Computed properties of Te4AsP3Se2 (Cm)

This crystal was derived from Te2As2Se (R-3m; itself a constructed crystal) by replacing 75% of the As by P in an ordered pattern.

r2SCAN+D3(BJ): meta-GGA DFT (our DFT code), gave the structure
G0W0@r2SCAN: many-body GW (VASP), at the r2SCAN+D3(BJ) geometry

Computing times, on virtual CPUs of a shared AMD EPYC server
Method | k-points | One run
r2SCAN+D3(BJ) (our DFT code) | 7×4×7 | 3 min on 1 CPU
SCAN+rVV10 (VASP) | 7×4×7 | not given
B1WC (VASP) | 4×2×4 | not given
HSE06+D3(BJ) (VASP) | 4×2×4 | not given
G0W0@r2SCAN (VASP) | 4×2×4 | not given
RPA@r2SCAN (VASP) | n/a | not given
One run is the wall time to compute the 10-atom cell from scratch, at fixed geometry with those k-points, plus any analysis of its bands, orbitals and charges, which differs between methods. The RPA's time for a cell covers about twenty starts of its program, on the primitive cell and several k-meshes, which count as one run.

The G0W0@r2SCAN k-mesh misses a band edge, which was reached by a step of 0.37 eV along the r2SCAN+D3(BJ) bands. Spin-orbit coupling is left out of the properties listed below, though the crystal holds Te. The formation energy's elemental references include orthorhombic P.

Monoclinic, Cm (No. 8), with a = 19.801 Å, b = 3.844 Å, c = 6.731 Å, β = 97.3°
P 2a (0.0983, 0, 0.697), 2a (0.5733, 0, 0.211), 2a (0.4038, 0, 0.809)
As 2a (0.9246, 0, 0.295)
Se 2a (0.9978, 0, 0.006), 2a (0.5068, 0, 0.489)
Te 2a (0.3340, 0, 0.103), 2a (0.8321, 0, 0.610), 2a (0.1612, 0, 0.385), 2a (0.6681, 0, 0.893)

At 0 K, r2SCAN+D3(BJ) finds no imaginary vibration at the zone centre, though rVV10 in our DFT code finds almost no stiffness against one strain. In r2SCAN+D3(BJ) it is unstable against its elements. The RPA's numerical error is about 5 meV per atom in a crystal with a clear gap and 15 in one without, or at times three times that, so it doesn't resolve smaller differences. In RPA@r2SCAN (VASP), at the r2SCAN+D3(BJ) geometry, this crystal's formation energy from the elements is 0.101 eV/atom.

Property | Method and value
Band gap (eV) | r2SCAN+D3(BJ) gives 0.41, G0W0@r2SCAN gives 0.58
Formation energy (eV/atom) | r2SCAN+D3(BJ) gives 0.091
Volume per atom (Å³) | r2SCAN+D3(BJ) gives 25.41
Harmonic-mean electron mass (m_e) | r2SCAN+D3(BJ) gives 0.154

In r2SCAN+D3(BJ) the gap is indirect; the valence edge is mainly Te p and Se p; the conduction edge is mainly P p and Te p. The machine-learned potential PET-OMAD-S+D3(BJ) disagrees on the volume per atom, giving 22.50 Å³. rVV10 in our DFT code disagrees on the band gap, giving 0.09 eV. AFQMC in our DFT code has no result, as its walk didn't settle on one state with a clear sign.